Relaxed surfaces of NTiZr2 (R-3m)

Miller indices refer to the conventional cell with roughly a = 3.2 Å, c = 22.3 Å. A slab's termination, or an adsorbate's site, needn't be the most stable one. Unless it was free, the lattice is the bulk crystal's, which may come from another functional.

A (10-14) slab (8 N, 8 Ti and 16 Zr atoms), relaxed in r2SCAN:
32
Lattice="6.4308 0 0 -3.2987 8.4503 0 0 0 23.0428" pbc="T T F"
Zr -0.134 5.8 7.497
Zr 3.081 5.8 7.497
N -1.728 7.299 7.665
N 1.487 7.299 7.665
Zr -0.028 0.378 8.074
Zr 3.188 0.378 8.074
Ti 1.436 3.232 8.147
Ti 4.652 3.232 8.147
Zr -1.737 6.846 9.972
Zr 1.478 6.846 9.972
N 3.203 0.023 10.224
N 6.418 0.023 10.224
Ti -0.099 4.279 10.285
Ti 3.116 4.279 10.285
Zr 1.625 1.604 10.584
Zr 4.841 1.604 10.584
Zr -0.08 8.038 12.459
Zr 3.136 8.038 12.459
N 1.641 1.169 12.819
N 4.857 1.169 12.819
Ti -1.571 5.363 12.758
Ti 1.645 5.363 12.758
Zr 0.067 2.796 13.071
Zr 3.283 2.796 13.071
Ti 0.109 6.41 14.895
Ti 3.325 6.41 14.895
Zr 1.657 0.814 14.968
Zr 4.872 0.814 14.968
N 0.058 2.343 15.377
N 3.274 2.343 15.377
Zr 1.68 3.843 15.546
Zr 4.895 3.843 15.546

A (10-14) slab with H added as an adsorbate (1 H, 8 N, 8 Ti and 16 Zr atoms, net moment 0.9 μB), relaxed in r2SCAN with the first 16 atoms held:
33
Lattice="6.4308 0 0 3.1321 8.4503 0 0 0 23.0428" pbc="T T F"
Zr 3.081 5.8 6.247
Zr 6.297 5.8 6.247
N 4.703 7.299 6.415
N 7.918 7.299 6.415
Zr 3.188 0.378 6.824
Zr 6.403 0.378 6.824
Ti 1.436 3.232 6.897
Ti 4.652 3.232 6.897
Zr 4.694 6.846 8.722
Zr 7.909 6.846 8.722
N 3.203 0.023 8.974
N 6.418 0.023 8.974
Ti 3.116 4.279 9.035
Ti 6.332 4.279 9.035
Zr 1.625 1.604 9.334
Zr 4.841 1.604 9.334
Zr 3.136 8.03 11.222
Zr 6.356 8.045 11.228
N 1.635 1.191 11.569
N 4.848 1.194 11.57
Ti 4.911 5.403 11.591
Ti 8.011 5.416 11.564
Zr 3.261 2.828 11.802
Zr 6.475 2.81 11.808
Zr 1.649 0.841 13.7
Zr 4.855 0.839 13.702
Ti 3.246 6.465 13.679
Ti 6.472 6.461 13.73
N 3.255 2.376 14.095
N 6.47 2.362 14.101
Zr 1.64 3.881 14.278
Zr 4.877 3.879 14.284
H 6.474 5.021 15.107

A (10-14) slab with H added as an adsorbate (1 H, 8 N, 8 Ti and 16 Zr atoms, net moment 0.7 μB), relaxed in r2SCAN with the first 16 atoms held:
33
Lattice="6.4308 0 0 3.1321 8.4503 0 0 0 23.0428" pbc="T T F"
Zr 3.081 5.8 6.247
Zr 6.297 5.8 6.247
N 4.703 7.299 6.415
N 7.918 7.299 6.415
Zr 3.188 0.378 6.824
Zr 6.403 0.378 6.824
Ti 1.436 3.232 6.897
Ti 4.652 3.232 6.897
Zr 4.694 6.846 8.722
Zr 7.909 6.846 8.722
N 3.203 0.023 8.974
N 6.418 0.023 8.974
Ti 3.116 4.279 9.035
Ti 6.332 4.279 9.035
Zr 1.625 1.604 9.334
Zr 4.841 1.604 9.334
Zr 3.137 8.049 11.209
Zr 6.355 8.059 11.209
Ti 4.937 5.367 11.531
Ti 8.004 5.373 11.511
N 1.638 1.169 11.582
N 4.856 1.174 11.575
Zr 3.274 2.81 11.822
Zr 6.489 2.786 11.813
Ti 3.29 6.397 13.617
Zr 1.689 0.808 13.75
Zr 4.839 0.813 13.742
Ti 6.476 6.471 13.692
N 6.482 2.339 14.101
N 3.264 2.398 14.105
Zr 1.65 3.866 14.273
Zr 4.89 3.861 14.28
H 6.417 8.168 14.666

A (10-14) slab with H added as an adsorbate (1 H, 8 N, 8 Ti and 16 Zr atoms, net moment 1.1 μB), relaxed in r2SCAN with the first 16 atoms held:
33
Lattice="6.4308 0 0 3.1321 8.4503 0 0 0 23.0428" pbc="T T F"
Zr 3.081 5.8 6.247
Zr 6.297 5.8 6.247
N 4.703 7.299 6.415
N 7.918 7.299 6.415
Zr 3.188 0.378 6.824
Zr 6.403 0.378 6.824
Ti 1.436 3.232 6.897
Ti 4.652 3.232 6.897
Zr 4.694 6.846 8.722
Zr 7.909 6.846 8.722
N 3.203 0.023 8.974
N 6.418 0.023 8.974
Ti 3.116 4.279 9.035
Ti 6.332 4.279 9.035
Zr 1.625 1.604 9.334
Zr 4.841 1.604 9.334
Zr 3.134 8.043 11.216
Zr 6.358 8.048 11.21
Ti 4.852 5.385 11.542
Ti 8.086 5.355 11.508
N 1.64 1.171 11.569
N 4.859 1.174 11.586
Zr 3.279 2.798 11.818
Zr 6.49 2.804 11.816
Zr 1.656 0.804 13.704
Zr 4.876 0.795 13.744
Ti 6.594 6.438 13.669
Ti 3.2 6.467 13.69
N 3.273 2.35 14.108
N 6.481 2.353 14.108
Zr 1.668 3.84 14.292
Zr 4.884 3.872 14.282
H 8.091 7.318 14.639

A (10-14) slab (8 N, 8 Ti and 16 Zr atoms, net moment 2.3 μB), relaxed in r2SCAN with the first 16 atoms held:
32
Lattice="6.4308 0 0 3.1321 8.4503 0 0 0 23.0428" pbc="T T F"
Zr 3.081 5.8 6.247
Zr 6.297 5.8 6.247
N 4.703 7.299 6.415
N 7.918 7.299 6.415
Zr 3.188 0.378 6.824
Zr 6.403 0.378 6.824
Ti 1.436 3.232 6.897
Ti 4.652 3.232 6.897
Zr 4.694 6.846 8.722
Zr 7.909 6.846 8.722
N 3.203 0.023 8.974
N 6.418 0.023 8.974
Ti 3.116 4.279 9.035
Ti 6.332 4.279 9.035
Zr 1.625 1.604 9.334
Zr 4.841 1.604 9.334
Zr 3.136 8.043 11.21
Zr 6.353 8.042 11.216
Ti 4.895 5.36 11.505
Ti 8.032 5.366 11.504
N 1.64 1.172 11.573
N 4.854 1.171 11.57
Zr 3.275 2.803 11.82
Zr 6.492 2.795 11.816
Ti 3.299 6.417 13.628
Zr 1.662 0.815 13.724
Zr 4.866 0.818 13.719
Ti 6.484 6.427 13.662
N 6.485 2.349 14.119
N 3.269 2.359 14.123
Zr 1.663 3.856 14.283
Zr 4.888 3.851 14.292

A (10-14) slab with OH added as an adsorbate (1 H, 8 N, 1 O, 8 Ti and 16 Zr atoms, net moment 0.8 μB), relaxed in r2SCAN with the first 16 atoms held:
34
Lattice="6.4308 0 0 3.1321 8.4503 0 0 0 23.0428" pbc="T T F"
Zr 3.081 5.8 6.247
Zr 6.297 5.8 6.247
N 4.703 7.299 6.415
N 7.918 7.299 6.415
Zr 3.188 0.378 6.824
Zr 6.403 0.378 6.824
Ti 1.436 3.232 6.897
Ti 4.652 3.232 6.897
Zr 4.694 6.846 8.722
Zr 7.909 6.846 8.722
N 3.203 0.023 8.974
N 6.418 0.023 8.974
Ti 3.116 4.279 9.035
Ti 6.332 4.279 9.035
Zr 1.625 1.604 9.334
Zr 4.841 1.604 9.334
Zr 3.14 8.04 11.222
Zr 6.352 8.048 11.197
Ti 4.797 5.377 11.529
N 1.638 1.176 11.571
N 4.86 1.173 11.573
Ti 8.157 5.369 11.56
Zr 3.279 2.796 11.823
Zr 6.493 2.807 11.811
Ti 6.529 6.432 13.588
Zr 1.646 0.804 13.716
Zr 4.887 0.808 13.719
Ti 3.28 6.461 13.724
N 3.272 2.323 14.099
N 6.489 2.353 14.115
Zr 1.677 3.841 14.316
Zr 4.887 3.852 14.301
O 3.284 5.063 15.313
H 3.299 5.507 16.168
